Relaxed structures: Fm-3m CsH(110) on Pnma LaYO3(001)

2 cells of CsH(110) on 1 of LaYO3(001), with [001] along [100]; the film is strained by −3.8% and −5.0% in the plane and +2.9% along its normal. The learned potential PET-MAD placed the film on the substrate, for up to three pairs of terminations. DFT then relaxed up to 6 Å on each side of the interface, with the rest of the substrate held and the rest of the film rigid, and the same atoms of each slab alone.

The interface (18 Cs, 18 H, 14 La, 42 O and 14 Y atoms), relaxed in r2SCAN+rVV10:
106
Lattice="6.0746 0 0 0 8.4871 0 0 0 53.76" pbc="T T F"
O 2.26 0.183 7.098
O 2.263 4.059 7.102
O 0.551 6.366 7.51
La 2.94 6.367 7.625
La 3.257 2.121 7.805
Y 0.226 4.265 7.96
Y 0.224 8.466 7.961
O 5.654 2.121 8.102
O 4.309 4.893 8.998
O 4.305 7.842 8.992
O 1.014 4.527 9.918
O 1.011 8.207 9.918
O 2.721 2.122 10.044
La 5.748 6.364 10.68
Y 3.072 4.263 10.776
Y 3.071 8.466 10.776
La 0.363 2.122 10.955
O 3.391 6.366 11.56
O 4.896 0.587 11.933
O 4.896 3.657 11.933
O 1.859 0.587 12.615
O 1.859 3.657 12.615
O 0.364 6.365 12.977
La 3.339 2.122 13.648
Y 0 0 13.741
Y 0 4.244 13.741
La 2.735 6.365 13.834
O 5.711 2.122 14.505
O 4.215 4.83 14.867
O 4.215 7.901 14.867
O 1.178 4.83 15.549
O 1.178 7.901 15.549
O 2.674 2.122 15.911
La 5.772 6.365 16.582
Y 3.037 0 16.675
Y 3.037 4.244 16.675
La 0.302 2.122 16.768
O 3.401 6.365 17.439
O 4.896 0.587 17.801
O 4.896 3.657 17.801
O 1.859 0.587 18.482
O 1.859 3.657 18.482
O 0.364 6.365 18.845
La 3.339 2.122 19.515
Y 0 0 19.609
Y 0 4.244 19.609
La 2.735 6.365 19.702
O 5.711 2.122 20.372
O 4.215 4.83 20.735
O 4.215 7.901 20.735
O 1.244 4.871 21.374
O 1.224 7.926 21.404
O 2.695 2.12 21.819
La 5.769 6.382 22.423
Y 3.068 0.016 22.559
La 0.339 2.062 22.616
Y 3.024 4.236 22.57
O 3.382 6.368 23.315
O 5.12 0.285 23.438
O 5.088 3.89 23.369
O 1.856 3.591 24.444
O 1.939 0.53 24.472
O 0.379 6.334 24.866
Y 5.884 4.217 25.271
Y 5.977 8.474 25.42
La 2.808 6.487 25.537
La 3.11 2.09 25.81
O 5.532 2.123 25.828
O 4.007 4.644 26.409
O 4.081 8.168 26.499
H 1.213 7.808 27.304
H 2.359 2.322 28.19
Cs 5.228 6.254 28.496
Cs 5.459 1.966 28.659
Cs 2.351 8.446 30.174
Cs 2.474 4.175 30.543
H 5.381 8.334 30.74
H 5.526 4.178 30.759
H 2.414 2.046 32.673
H 2.445 6.338 32.744
Cs 5.453 2.001 32.885
Cs 5.484 6.302 32.915
Cs 2.434 4.167 35.127
H 5.471 4.167 35.127
Cs 2.434 8.41 35.127
H 5.471 8.41 35.127
H 2.434 2.045 37.423
Cs 5.471 2.045 37.423
H 2.434 6.289 37.423
Cs 5.471 6.289 37.423
Cs 2.434 4.167 39.719
H 5.471 4.167 39.719
Cs 2.434 8.41 39.719
H 5.471 8.41 39.719
H 2.434 2.045 42.016
Cs 5.471 2.045 42.016
H 2.434 6.289 42.016
Cs 5.471 6.289 42.016
Cs 2.442 4.176 44.313
Cs 2.442 8.419 44.313
H 5.469 4.16 44.437
H 5.469 8.404 44.437
H 2.424 2.063 46.449
H 2.424 6.307 46.449
Cs 5.469 2.043 46.621
Cs 5.469 6.286 46.621

The strained slab of Fm-3m CsH(110) alone (18 Cs and 18 H atoms), relaxed in r2SCAN+rVV10:
36
Lattice="6.0746 0 0 0 8.4871 0 0 0 32" pbc="T T F"
Cs 5.819 2.015 6.884
Cs 5.141 6.269 6.863
H 2.816 2.108 7.043
H 2.068 6.363 6.996
H 5.48 4.167 9.025
H 5.485 8.392 9.033
Cs 2.436 4.23 9.175
Cs 2.454 8.443 9.187
Cs 5.419 2.059 11.405
Cs 5.559 6.297 11.421
H 2.374 2.083 11.479
H 2.531 6.32 11.495
Cs 2.463 4.183 13.739
H 5.5 4.183 13.739
Cs 2.463 8.427 13.739
H 5.5 8.427 13.739
H 2.463 2.061 16.035
Cs 5.5 2.061 16.035
H 2.463 6.305 16.035
Cs 5.5 6.305 16.035
Cs 2.463 4.183 18.331
H 5.5 4.183 18.331
Cs 2.463 8.427 18.331
H 5.5 8.427 18.331
H 2.463 2.061 20.627
Cs 5.5 2.061 20.627
H 2.463 6.305 20.627
Cs 5.5 6.305 20.627
Cs 2.471 4.192 22.924
Cs 2.471 8.436 22.924
H 5.498 4.177 23.048
H 5.498 8.42 23.048
H 2.453 2.079 25.06
H 2.453 6.323 25.06
Cs 5.498 2.059 25.233
Cs 5.498 6.303 25.233
